Relaxed structures from a DFT study of the Si vacancy at the C core of the basal 30° Shockley partial in SiC (P63mc)

They can include metastable forms and reference structures, such as a clean host or a free molecule. Learned potentials proposed many of the starting structures, and made any amorphous part.

The defect in the dipole's cell (C448Si447, charge +2), relaxed in r2SCAN:
895
Lattice="19.1785 -20.1684 -0.681 18.2296 20.1684 0.7312 0 0 12.3107" pbc="T T T"
C 20.703 -0.31 0.016
Si 20.812 -2.199 0.137
C 15.344 -0.33 0.066
Si 11.769 0.228 0.085
C 17.278 -17.956 0.191
Si 20.85 -17.336 0.197
C 20.893 -5.352 0.246
Si 19.1 -4.727 0.231
C 19.045 -2.831 0.16
C 24.437 -2.796 0.193
Si 15.468 -2.218 0.186
Si 26.217 -2.155 0.217
C 15.558 -15.431 0.285
C 20.899 -15.446 0.252
Si 19.123 -14.809 0.261
C 19.146 -12.913 0.292
C 24.509 -12.934 0.321
Si 15.588 -12.281 0.325
Si 20.931 -12.291 0.294
C 15.591 -10.395 0.325
C 20.934 -10.399 0.306
Si 17.369 -9.768 0.304
Si 22.716 -9.766 0.327
C 17.356 -7.873 0.286
C 22.705 -7.863 0.321
Si 15.576 -7.253 0.301
Si 20.916 -7.244 0.287
C 15.549 -5.365 0.272
Si 13.769 -4.742 0.311
Si 24.472 -4.699 0.283
C 13.708 -2.846 0.263
C 13.808 -12.897 0.365
C 10.258 -10.381 0.428
C 26.29 -10.408 0.39
Si 12.036 -9.763 0.376
C 12.029 -7.875 0.358
Si 10.253 -7.266 0.416
Si 26.284 -7.218 0.396
C 10.246 -5.378 0.424
C 26.279 -5.302 0.363
Si 28.072 -9.772 0.457
C 28.067 -7.858 0.48
Si 8.48 -4.76 0.496
Si 29.894 -4.704 0.542
C 8.481 -2.846 0.54
Si 10.233 -2.261 0.457
C 31.672 -5.349 0.596
C 29.936 -2.799 0.598
Si 5.021 -2.215 0.642
C 3.238 -2.837 0.66
Si 31.755 -2.194 0.685
C 5.156 -0.323 0.718
C 31.873 -0.296 0.83
Si 8.705 0.242 0.758
Si 3.368 0.311 0.76
Si 35.43 0.323 0.835
Si 30.15 0.361 0.894
C 3.448 2.198 0.876
C 8.891 2.101 1.045
C 30.209 2.248 1.023
Si 7.061 2.78 0.962
Si 33.75 2.85 0.96
C 7.106 4.673 1.011
Si 5.312 5.331 0.974
Si 7.115 7.856 1.049
Si 28.495 2.973 1.147
Si 10.702 5.297 1.142
Si 32.025 5.382 1.069
C 10.692 7.208 1.135
C 28.489 4.822 1.167
Si 26.71 5.427 1.246
C 26.711 7.302 1.235
Si 12.474 7.853 1.213
Si 28.489 7.913 1.175
C 12.465 9.753 1.221
Si 24.927 10.406 1.228
C 24.931 12.29 1.22
Si 12.472 12.922 1.25
C 24.993 2.26 1.327
C 12.495 4.67 1.263
C 23.182 4.757 1.328
Si 16.077 5.35 1.332
Si 21.401 5.377 1.347
C 16.052 7.245 1.288
C 21.385 7.267 1.313
Si 17.828 7.878 1.308
Si 23.154 7.901 1.288
C 17.818 9.766 1.295
C 23.151 9.78 1.267
Si 14.249 10.39 1.265
Si 19.596 10.401 1.294
C 14.253 12.292 1.283
C 19.603 12.295 1.299
Si 17.827 12.916 1.309
Si 23.16 12.916 1.266
C 17.854 14.807 1.338
C 23.181 14.805 1.293
Si 16.083 15.439 1.338
Si 21.415 15.436 1.334
C 14.332 2.186 1.43
C 19.7 2.216 1.433
Si 12.522 2.774 1.374
Si 17.911 2.838 1.43
Si 23.212 2.873 1.38
C 17.864 4.726 1.362
C 16.136 17.335 1.397
Si 17.928 17.965 1.414
C 23.347 -0.296 1.539
Si 19.793 0.322 1.536
Si 25.065 0.371 1.461
C 18.012 19.86 1.492
C 18.039 -0.32 1.567
Si 14.436 0.299 1.592
C 19.943 -17.96 1.72
Si 18.177 -17.327 1.739
C 16.378 -2.841 1.726
C 21.727 -2.821 1.699
Si 18.139 -2.209 1.684
Si 23.498 -2.185 1.697
C 12.634 -0.365 1.687
C 18.223 -15.438 1.794
Si 16.454 -14.801 1.824
Si 21.798 -14.815 1.802
C 21.823 -12.917 1.832
Si 18.256 -12.287 1.836
C 18.26 -10.399 1.841
Si 20.04 -9.767 1.841
C 14.693 -7.875 1.849
C 20.028 -7.87 1.827
Si 18.245 -7.251 1.819
C 18.219 -5.361 1.781
C 23.579 -5.334 1.823
Si 16.434 -4.736 1.792
Si 21.778 -4.719 1.779
C 27.2 -2.729 1.827
Si 12.832 -2.243 1.819
C 16.474 -12.909 1.855
Si 12.926 -12.268 1.914
Si 23.61 -12.296 1.856
C 12.927 -10.39 1.906
C 23.612 -10.399 1.874
Si 14.703 -9.766 1.869
Si 25.395 -9.764 1.92
C 25.387 -7.85 1.925
Si 12.914 -7.262 1.886
Si 23.596 -7.233 1.865
C 12.893 -5.373 1.87
Si 27.187 -4.667 1.91
Si 9.365 -9.765 1.975
C 9.363 -7.885 1.96
Si 7.59 -7.268 2.018
Si 28.966 -7.228 2.037
C 7.598 -5.385 2.038
Si 11.115 -4.765 1.957
C 11.075 -2.841 1.989
C 28.974 -5.318 2.051
Si 5.833 -4.748 2.106
Si 7.639 -2.258 2.137
Si 29.038 -2.175 2.133
Si 32.582 -4.723 2.158
C 5.869 -2.856 2.167
C 32.632 -2.823 2.223
Si 2.357 -2.208 2.21
C 7.791 -0.369 2.241
Si 34.435 -2.201 2.263
C 2.447 -0.313 2.279
Si 0.684 0.319 2.308
Si 6.01 0.296 2.296
C 29.228 -0.285 2.411
C 34.522 -0.304 2.36
Si 32.767 0.334 2.394
Si 4.349 2.823 2.439
Si 27.609 0.551 2.493
C 6.134 2.175 2.462
C 32.85 2.222 2.493
C 4.402 4.712 2.495
Si 31.104 2.871 2.565
C 9.798 4.648 2.648
C 31.129 4.755 2.614
Si 8.007 5.31 2.577
C 8.011 7.219 2.594
C 27.608 2.361 2.703
Si 9.801 2.741 2.667
Si 29.374 5.424 2.696
C 29.377 7.299 2.704
Si 9.795 7.849 2.664
C 9.789 9.753 2.686
Si 25.834 2.931 2.838
C 25.827 4.796 2.804
Si 13.397 5.327 2.806
C 13.375 7.228 2.765
C 24.044 7.286 2.824
Si 15.155 7.867 2.815
Si 20.493 7.888 2.849
Si 25.818 7.91 2.78
C 15.144 9.759 2.81
C 20.487 9.773 2.831
C 25.817 9.784 2.758
Si 11.571 10.392 2.75
Si 16.926 10.395 2.831
Si 22.262 10.406 2.809
C 11.569 12.3 2.774
C 16.931 12.292 2.843
C 22.269 12.296 2.808
Si 15.153 12.916 2.831
Si 20.495 12.917 2.837
C 11.613 2.133 2.914
C 22.352 2.232 2.938
C 15.191 4.713 2.872
C 20.526 4.737 2.898
Si 18.744 5.363 2.894
Si 24.05 5.404 2.851
C 18.721 7.256 2.854
C 15.178 14.809 2.861
C 20.519 14.805 2.866
Si 18.751 15.437 2.885
C 18.802 17.332 2.941
C 26.044 -0.253 3.021
C 17.034 2.207 2.979
Si 15.239 2.826 2.955
Si 20.57 2.85 2.958
C 15.391 -0.333 3.123
C 20.691 -0.311 3.095
Si 17.141 0.313 3.086
Si 22.436 0.338 3.056
C 19.041 -2.831 3.239
Si 20.807 -2.199 3.216
C 17.277 -17.955 3.268
Si 20.842 -17.331 3.275
C 20.894 -15.442 3.33
Si 19.119 -14.807 3.339
C 15.562 -5.373 3.348
C 20.892 -5.352 3.324
Si 19.099 -4.728 3.31
C 13.744 -2.868 3.335
C 24.443 -2.789 3.271
Si 15.49 -2.221 3.259
Si 26.229 -2.138 3.298
Si 11.781 0.253 3.296
C 15.558 -15.431 3.362
C 13.808 -12.899 3.442
C 19.144 -12.912 3.371
C 24.503 -12.925 3.398
Si 15.589 -12.284 3.402
Si 20.929 -12.289 3.372
C 15.593 -10.4 3.401
C 20.933 -10.398 3.384
Si 17.371 -9.77 3.382
Si 22.715 -9.765 3.406
C 12.033 -7.888 3.435
C 17.361 -7.877 3.363
C 22.704 -7.863 3.4
Si 15.583 -7.259 3.379
Si 20.916 -7.245 3.366
C 26.279 -5.302 3.44
Si 13.784 -4.759 3.388
Si 24.474 -4.695 3.362
C 10.257 -10.383 3.506
C 26.29 -10.406 3.469
Si 12.038 -9.77 3.454
Si 28.072 -9.771 3.535
Si 10.253 -7.287 3.489
Si 26.284 -7.217 3.474
C 10.246 -5.415 3.497
C 28.067 -7.857 3.558
Si 8.474 -4.794 3.584
Si 29.892 -4.701 3.624
C 8.472 -2.921 3.641
Si 10.224 -2.321 3.616
C 31.671 -5.347 3.674
C 3.217 -2.845 3.736
C 29.93 -2.794 3.684
Si 4.99 -2.223 3.722
Si 31.748 -2.189 3.768
C 5.074 -0.328 3.797
Si 3.326 0.314 3.837
C 31.848 -0.29 3.917
Si 8.592 0.27 3.86
Si 35.43 0.324 3.91
Si 30.1 0.367 4
C 3.434 2.202 3.954
Si 7.041 2.805 4.044
Si 33.748 2.85 4.037
C 8.818 2.14 4.114
C 30.203 2.248 4.104
C 7.087 4.694 4.088
Si 5.304 5.343 4.052
Si 32.025 5.381 4.147
Si 7.113 7.859 4.127
C 10.214 -0.51 4.152
Si 28.478 2.939 4.238
C 28.485 4.806 4.244
Si 10.705 5.301 4.217
C 10.693 7.211 4.213
C 12.506 4.69 4.338
Si 26.71 5.423 4.325
C 26.71 7.299 4.312
Si 12.475 7.854 4.29
Si 28.487 7.913 4.252
C 12.466 9.754 4.298
C 23.15 9.779 4.344
Si 14.25 10.391 4.343
Si 24.926 10.403 4.304
C 24.93 12.285 4.294
Si 12.472 12.923 4.328
Si 23.157 12.909 4.344
C 24.992 2.264 4.4
Si 12.546 2.801 4.435
C 17.864 4.726 4.441
C 23.18 4.757 4.405
Si 16.077 5.351 4.41
Si 21.401 5.377 4.425
C 16.052 7.246 4.366
C 21.384 7.267 4.39
Si 17.828 7.878 4.386
Si 23.153 7.901 4.365
C 17.818 9.767 4.373
Si 19.596 10.401 4.372
C 14.253 12.293 4.361
C 19.604 12.294 4.376
Si 17.828 12.916 4.386
C 17.853 14.806 4.415
C 23.172 14.792 4.371
Si 16.082 15.439 4.415
Si 21.407 15.43 4.411
Si 25.091 0.375 4.526
C 14.36 2.194 4.5
C 19.701 2.217 4.513
Si 17.914 2.838 4.509
Si 23.215 2.871 4.456
C 16.135 17.335 4.473
Si 17.926 17.965 4.491
C 23.352 -0.289 4.599
Si 19.79 0.322 4.619
C 18.012 19.861 4.567
C 12.847 -0.366 4.733
C 18.035 -0.318 4.655
Si 14.536 0.302 4.657
C 19.94 -17.959 4.8
Si 18.175 -17.327 4.817
C 16.379 -2.839 4.812
C 21.726 -2.819 4.775
Si 18.139 -2.207 4.766
Si 23.497 -2.177 4.771
C 18.221 -15.438 4.873
Si 16.452 -14.801 4.903
Si 21.795 -14.811 4.88
C 16.473 -12.908 4.934
C 21.821 -12.914 4.91
Si 18.255 -12.287 4.915
Si 23.609 -12.296 4.935
C 18.26 -10.399 4.921
Si 14.709 -9.774 4.947
Si 20.04 -9.768 4.92
C 14.705 -7.89 4.927
C 20.028 -7.871 4.907
Si 18.245 -7.251 4.898
Si 23.596 -7.234 4.943
C 12.928 -5.416 4.946
C 18.219 -5.361 4.861
C 23.579 -5.336 4.899
Si 16.434 -4.735 4.873
Si 21.778 -4.718 4.857
C 27.194 -2.733 4.905
Si 12.873 -2.26 4.88
Si 12.927 -12.269 4.992
C 12.929 -10.392 4.986
C 23.611 -10.398 4.953
Si 25.395 -9.764 4.998
C 9.365 -7.889 5.043
C 25.387 -7.85 5.003
Si 12.932 -7.284 4.963
Si 11.155 -4.84 5.022
Si 27.186 -4.665 4.988
C 11.169 -3.01 5.026
Si 9.366 -9.768 5.055
Si 7.586 -7.283 5.098
Si 28.966 -7.228 5.115
C 7.585 -5.415 5.117
C 28.973 -5.32 5.13
Si 5.824 -4.762 5.181
Si 32.584 -4.723 5.235
C 5.839 -2.875 5.239
Si 7.596 -2.261 5.19
Si 29.02 -2.151 5.22
C 32.636 -2.824 5.298
Si 2.348 -2.209 5.291
Si 34.437 -2.2 5.339
C 7.608 -0.367 5.273
C 2.434 -0.313 5.368
C 34.529 -0.304 5.434
Si 0.676 0.32 5.392
Si 5.926 0.298 5.374
C 29.155 -0.258 5.502
Si 32.775 0.335 5.464
C 6.108 2.182 5.539
Si 4.339 2.83 5.519
C 32.851 2.224 5.569
Si 31.103 2.871 5.64
C 4.394 4.718 5.572
Si 8.006 5.308 5.65
Si 9.807 2.74 5.714
C 9.8 4.648 5.72
C 31.129 4.757 5.691
C 8.011 7.218 5.672
Si 9.794 7.845 5.743
C 27.589 2.375 5.78
Si 29.375 5.427 5.766
C 13.375 7.233 5.845
C 29.378 7.301 5.779
C 9.789 9.752 5.765
C 25.816 9.783 5.836
Si 11.571 10.391 5.828
C 10.246 -0.517 5.877
Si 25.833 2.936 5.909
C 25.821 4.802 5.883
Si 13.397 5.335 5.886
Si 24.049 5.406 5.928
C 18.721 7.256 5.932
C 24.042 7.288 5.902
Si 15.155 7.868 5.894
Si 20.493 7.887 5.927
Si 25.817 7.909 5.857
C 15.144 9.76 5.888
C 20.486 9.772 5.909
Si 16.926 10.396 5.909
Si 22.261 10.403 5.888
C 11.57 12.3 5.852
C 16.932 12.293 5.921
C 22.268 12.29 5.886
Si 15.153 12.915 5.91
Si 20.495 12.915 5.916
C 15.179 14.809 5.939
C 20.516 14.801 5.945
C 11.643 2.158 5.959
C 22.356 2.231 6.017
Si 15.241 2.829 6.033
Si 20.573 2.85 6.037
C 15.191 4.716 5.953
C 20.527 4.737 5.976
Si 18.744 5.363 5.973
Si 18.749 15.436 5.964
C 18.796 17.331 6.021
C 25.946 -0.283 6.062
Si 22.447 0.338 6.127
Si 27.587 0.557 6.139
C 17.036 2.209 6.061
C 15.394 -0.326 6.236
C 20.698 -0.31 6.175
Si 11.87 0.27 6.178
Si 17.143 0.315 6.187
C 17.276 -17.955 6.347
C 19.044 -2.83 6.319
C 24.427 -2.8 6.348
Si 15.488 -2.214 6.348
Si 20.81 -2.199 6.295
Si 20.844 -17.331 6.355
C 15.557 -15.431 6.441
C 20.895 -15.442 6.409
Si 19.12 -14.807 6.418
C 19.145 -12.912 6.449
C 17.36 -7.876 6.443
Si 20.916 -7.245 6.444
C 15.559 -5.37 6.429
C 20.892 -5.352 6.403
Si 19.1 -4.727 6.389
Si 24.469 -4.699 6.439
C 13.737 -2.855 6.43
Si 26.203 -2.142 6.362
C 13.807 -12.898 6.522
C 24.506 -12.933 6.475
Si 15.588 -12.283 6.483
Si 20.93 -12.291 6.452
C 15.592 -10.399 6.484
C 20.933 -10.399 6.463
C 26.29 -10.408 6.547
Si 12.038 -9.77 6.533
Si 17.37 -9.769 6.461
Si 22.715 -9.766 6.485
C 12.034 -7.888 6.514
C 22.705 -7.863 6.479
Si 15.581 -7.256 6.456
C 26.278 -5.301 6.519
Si 13.78 -4.75 6.468
Si 10.242 -2.319 6.486
C 10.258 -10.385 6.586
Si 28.072 -9.772 6.613
C 28.067 -7.857 6.636
Si 10.256 -7.284 6.576
Si 26.284 -7.216 6.553
C 10.253 -5.415 6.58
Si 8.481 -4.805 6.636
Si 29.895 -4.7 6.698
C 8.491 -2.943 6.657
Si 8.68 0.237 6.718
C 31.673 -5.349 6.751
C 3.212 -2.848 6.815
C 29.939 -2.799 6.754
Si 4.985 -2.229 6.798
Si 31.756 -2.191 6.841
C 5.058 -0.334 6.898
Si 3.321 0.312 6.931
C 31.881 -0.294 6.985
Si 35.428 0.323 6.991
C 3.435 2.201 7.037
Si 30.147 0.349 7.057
Si 7.064 2.776 7.107
Si 33.747 2.849 7.115
Si 5.311 5.332 7.126
C 8.859 2.09 7.171
C 30.204 2.246 7.178
C 7.098 4.674 7.162
Si 32.023 5.381 7.225
Si 7.115 7.855 7.205
Si 28.484 2.978 7.3
C 28.492 4.831 7.321
Si 10.696 5.283 7.298
C 10.688 7.2 7.294
Si 28.488 7.911 7.331
C 12.502 4.693 7.418
Si 26.71 5.427 7.4
C 16.052 7.247 7.445
C 26.709 7.302 7.39
Si 12.472 7.849 7.37
Si 23.153 7.9 7.443
C 12.464 9.75 7.377
C 23.149 9.778 7.423
Si 14.249 10.389 7.421
Si 24.926 10.401 7.385
C 14.253 12.291 7.439
C 24.928 12.281 7.378
Si 12.473 12.922 7.405
Si 23.156 12.903 7.423
C 23.168 14.783 7.45
C 24.998 2.255 7.481
Si 12.539 2.808 7.499
Si 23.219 2.869 7.536
C 17.863 4.727 7.52
C 23.182 4.755 7.484
Si 16.076 5.352 7.49
Si 21.402 5.376 7.503
C 21.384 7.266 7.469
Si 17.828 7.878 7.464
C 17.818 9.766 7.451
Si 19.597 10.4 7.45
C 19.604 12.294 7.456
Si 17.828 12.916 7.465
C 17.854 14.806 7.495
Si 16.082 15.439 7.494
Si 21.406 15.428 7.489
Si 25.069 0.357 7.608
C 14.345 2.198 7.576
C 19.701 2.217 7.592
Si 17.913 2.839 7.589
C 16.134 17.336 7.553
Si 17.926 17.964 7.572
C 18.043 -0.318 7.741
C 23.341 -0.296 7.695
Si 14.449 0.309 7.739
Si 19.797 0.323 7.701
C 18.01 19.86 7.653
Si 18.141 -2.207 7.847
C 12.67 -0.333 7.807
C 19.943 -17.96 7.88
Si 18.176 -17.328 7.896
C 18.219 -5.36 7.94
Si 21.778 -4.719 7.936
C 16.38 -2.838 7.893
C 21.725 -2.821 7.856
Si 23.496 -2.183 7.852
C 18.222 -15.439 7.951
Si 16.453 -14.802 7.981
Si 21.803 -14.819 7.957
C 16.474 -12.909 8.013
C 21.826 -12.92 7.988
Si 18.256 -12.288 7.993
Si 23.613 -12.302 8.013
C 18.26 -10.399 7.999
C 23.613 -10.403 8.031
Si 14.702 -9.764 8.025
Si 20.039 -9.768 7.998
C 14.691 -7.872 8.004
C 20.028 -7.87 7.985
Si 12.911 -7.255 8.039
Si 18.244 -7.25 7.976
Si 23.596 -7.233 8.022
C 12.887 -5.365 8.023
C 23.579 -5.335 7.98
Si 16.434 -4.733 7.951
C 27.205 -2.72 7.978
Si 12.817 -2.215 7.952
Si 12.926 -12.268 8.072
C 12.927 -10.39 8.066
Si 9.366 -9.766 8.135
Si 25.395 -9.765 8.076
C 9.364 -7.886 8.124
C 25.387 -7.851 8.081
Si 11.109 -4.736 8.099
Si 27.19 -4.659 8.063
C 11.056 -2.806 8.105
C 7.69 -0.494 8.09
Si 7.588 -7.275 8.177
Si 28.966 -7.227 8.192
C 7.594 -5.4 8.194
C 28.975 -5.318 8.206
Si 7.626 -2.317 8.204
Si 5.825 -4.766 8.254
Si 32.583 -4.723 8.314
C 5.85 -2.888 8.304
Si 29.051 -2.163 8.294
C 32.634 -2.824 8.379
Si 2.356 -2.21 8.372
Si 34.436 -2.2 8.42
Si 6.035 0.278 8.424
C 2.441 -0.315 8.46
C 34.527 -0.305 8.518
Si 0.681 0.318 8.477
Si 27.637 0.553 8.513
C 29.275 -0.291 8.601
Si 32.772 0.332 8.55
C 6.153 2.156 8.615
C 32.851 2.222 8.649
Si 4.364 2.812 8.593
C 4.409 4.703 8.649
Si 31.102 2.869 8.717
Si 8.009 5.293 8.725
C 8.011 7.208 8.749
Si 9.796 2.675 8.799
C 9.787 4.608 8.808
C 31.129 4.755 8.77
Si 9.793 7.844 8.819
C 9.788 9.75 8.842
C 27.622 2.371 8.866
Si 29.375 5.425 8.851
C 13.374 7.227 8.926
C 29.378 7.301 8.862
Si 25.818 7.91 8.936
C 25.817 9.784 8.917
Si 11.57 10.39 8.906
C 11.569 12.299 8.93
C 11.631 2.178 9.033
Si 25.852 2.926 8.986
C 15.187 4.713 9.031
C 25.829 4.795 8.959
Si 13.394 5.327 8.966
Si 24.053 5.402 9.005
C 18.721 7.256 9.01
C 24.045 7.286 8.98
Si 15.154 7.866 8.972
Si 20.493 7.887 9.005
C 15.143 9.759 8.966
C 20.486 9.772 8.988
Si 16.925 10.395 8.987
Si 22.262 10.405 8.968
C 16.932 12.292 8.999
C 22.269 12.293 8.969
Si 15.153 12.915 8.987
Si 20.496 12.916 8.996
C 15.179 14.809 9.017
C 20.519 14.803 9.027
Si 18.751 15.437 9.044
C 17.026 2.207 9.139
C 22.356 2.231 9.096
Si 15.231 2.826 9.11
Si 20.572 2.85 9.116
C 20.527 4.737 9.055
Si 18.744 5.363 9.051
C 18.801 17.332 9.102
C 26.06 -0.245 9.168
Si 22.445 0.338 9.214
C 15.357 -0.327 9.296
C 20.698 -0.31 9.26
Si 11.717 0.321 9.304
Si 17.123 0.314 9.255
C 17.278 -17.956 9.425
Si 20.852 -17.337 9.43
C 19.043 -2.83 9.399
C 24.447 -2.787 9.424
Si 15.471 -2.215 9.417
Si 20.81 -2.199 9.375
Si 26.233 -2.124 9.443
C 15.558 -15.431 9.519
C 20.9 -15.447 9.486
Si 19.123 -14.81 9.494
C 19.147 -12.914 9.526
Si 20.932 -12.292 9.528
C 20.934 -10.4 9.54
Si 17.368 -9.767 9.538
C 17.356 -7.873 9.52
Si 15.576 -7.251 9.533
Si 20.916 -7.245 9.522
C 15.549 -5.364 9.504
C 20.892 -5.352 9.482
Si 13.769 -4.739 9.539
Si 19.099 -4.727 9.467
Si 24.476 -4.693 9.515
C 13.713 -2.847 9.489
C 13.808 -12.898 9.599
C 24.512 -12.942 9.553
Si 15.588 -12.281 9.559
C 15.59 -10.395 9.559
C 26.29 -10.41 9.624
Si 12.036 -9.761 9.61
Si 22.715 -9.767 9.562
C 12.029 -7.874 9.591
C 22.704 -7.864 9.556
Si 10.254 -7.262 9.646
Si 26.285 -7.216 9.628
C 26.281 -5.301 9.594
C 10.257 -10.38 9.664
Si 28.072 -9.773 9.689
C 28.067 -7.858 9.713
C 10.244 -5.375 9.653
Si 8.47 -4.775 9.725
Si 10.149 -2.198 9.686
C 31.672 -5.35 9.83
Si 29.895 -4.705 9.779
C 8.453 -2.897 9.757
C 29.937 -2.804 9.842
C 9.998 -0.306 9.801
C 3.236 -2.84 9.895
Si 5.02 -2.223 9.869
Si 31.753 -2.189 9.925
C 5.151 -0.331 9.964
Si 3.369 0.308 10.002
C 31.869 -0.293 10.081
Si 35.431 0.322 10.07
Si 30.124 0.359 10.138
C 3.451 2.195 10.111
Si 7.085 2.741 10.193
Si 33.749 2.85 10.192
C 7.117 4.649 10.242
Si 5.321 5.319 10.204
C 8.894 1.986 10.321
C 30.213 2.243 10.262
Si 32.025 5.382 10.302
Si 7.117 7.852 10.281
C 8.963 0.425 10.396
Si 28.491 2.938 10.378
C 28.488 4.806 10.405
Si 10.698 5.287 10.366
C 10.69 7.201 10.366
Si 12.472 7.85 10.447
Si 28.489 7.915 10.409
C 12.496 4.679 10.503
Si 26.713 5.422 10.478
C 16.052 7.245 10.523
C 21.385 7.267 10.546
C 26.712 7.299 10.469
Si 17.828 7.877 10.542
Si 23.154 7.901 10.52
C 12.464 9.75 10.454
C 17.818 9.766 10.528
C 23.151 9.78 10.501
Si 14.249 10.389 10.498
Si 19.596 10.401 10.528
Si 24.927 10.406 10.463
C 14.253 12.291 10.517
C 19.604 12.294 10.534
C 24.931 12.29 10.458
Si 12.473 12.921 10.483
Si 17.828 12.916 10.543
Si 23.159 12.911 10.505
C 23.179 14.796 10.536
C 25.001 2.267 10.556
Si 12.528 2.788 10.583
Si 23.219 2.872 10.611
C 17.862 4.725 10.598
C 23.183 4.757 10.561
Si 16.074 5.349 10.568
Si 21.403 5.377 10.58
C 17.854 14.806 10.573
Si 16.083 15.438 10.571
Si 21.414 15.433 10.568
C 16.136 17.335 10.631
Si 25.115 0.383 10.667
C 14.333 2.189 10.657
C 19.697 2.216 10.669
Si 17.908 2.837 10.666
Si 17.928 17.964 10.65
C 18.013 19.859 10.732
C 18.025 -0.319 10.813
C 23.375 -0.288 10.764
Si 14.447 0.301 10.813
Si 19.786 0.322 10.776
C 21.733 -2.818 10.931
Si 18.132 -2.208 10.922
Si 23.505 -2.178 10.925
C 12.673 -0.355 10.867
C 19.947 -17.962 10.955
Si 18.179 -17.329 10.972
C 18.224 -15.44 11.028
Si 21.802 -14.817 11.034
C 18.214 -5.359 11.016
Si 16.428 -4.732 11.027
Si 21.781 -4.717 11.012
C 16.367 -2.836 10.966
Si 12.826 -2.234 11.022
Si 16.454 -14.802 11.057
C 16.474 -12.908 11.089
C 21.826 -12.919 11.065
Si 12.927 -12.266 11.148
Si 18.257 -12.288 11.07
Si 23.614 -12.303 11.089
C 12.926 -10.386 11.141
C 18.259 -10.399 11.075
C 23.613 -10.403 11.107
Si 14.702 -9.763 11.102
Si 20.039 -9.768 11.075
C 14.69 -7.872 11.082
C 20.026 -7.87 11.062
Si 12.913 -7.255 11.117
Si 18.242 -7.249 11.052
Si 23.597 -7.233 11.097
C 12.89 -5.367 11.1
C 23.581 -5.334 11.054
Si 27.187 -4.665 11.141
C 27.197 -2.731 11.06
Si 9.367 -9.759 11.21
Si 25.395 -9.765 11.152
C 9.367 -7.873 11.197
C 25.388 -7.851 11.157
Si 11.114 -4.754 11.181
C 11.072 -2.844 11.188
Si 7.59 -7.265 11.256
Si 28.965 -7.23 11.269
C 7.6 -5.382 11.278
C 28.973 -5.322 11.285
Si 5.845 -4.735 11.336
Si 7.67 -2.2 11.304
Si 32.584 -4.725 11.391
C 5.893 -2.829 11.394
Si 2.365 -2.208 11.447
Si 29.024 -2.164 11.367
C 7.939 -0.256 11.376
C 32.637 -2.827 11.456
Si 34.438 -2.201 11.496
C 2.461 -0.314 11.524
Si 0.691 0.318 11.548
Si 6.072 0.316 11.504
C 29.17 -0.266 11.646
C 34.531 -0.305 11.594
Si 32.781 0.334 11.621
C 6.142 2.181 11.696
C 32.855 2.223 11.727
Si 4.357 2.821 11.67
C 4.407 4.708 11.728
Si 31.109 2.872 11.791
C 31.131 4.756 11.847
Si 8.01 5.3 11.803
C 8.011 7.211 11.827
C 27.596 2.362 11.943
Si 9.811 2.747 11.89
C 9.8 4.644 11.88
Si 29.377 5.427 11.922
C 29.379 7.301 11.937
Si 9.794 7.844 11.895
C 9.788 9.75 11.919
C 25.826 4.799 12.039
Si 13.392 5.324 12.045
C 13.373 7.225 12.002
Si 15.154 7.865 12.049
Si 25.819 7.912 12.012
C 15.143 9.758 12.043
C 25.819 9.787 11.993
Si 11.57 10.39 11.983
Si 22.262 10.406 12.045
C 11.569 12.299 12.007
C 22.269 12.295 12.045
C 11.603 2.115 12.135
Si 25.831 2.936 12.068
C 15.186 4.71 12.109
C 20.528 4.737 12.131
Si 18.745 5.363 12.127
Si 24.05 5.405 12.083
C 18.722 7.256 12.087
C 24.045 7.288 12.058
Si 20.494 7.887 12.082
C 20.487 9.773 12.065
Si 16.925 10.395 12.064
C 16.931 12.292 12.076
Si 15.153 12.915 12.065
Si 20.496 12.918 12.073
C 15.179 14.808 12.095
C 20.521 14.806 12.103
Si 18.753 15.438 12.12
Si 27.615 0.553 12.159
C 17.022 2.206 12.216
C 22.357 2.232 12.17
Si 15.226 2.822 12.191
Si 20.572 2.85 12.191
C 18.807 17.333 12.178
C 25.99 -0.275 12.258
Si 17.116 0.313 12.333
Si 22.452 0.339 12.282
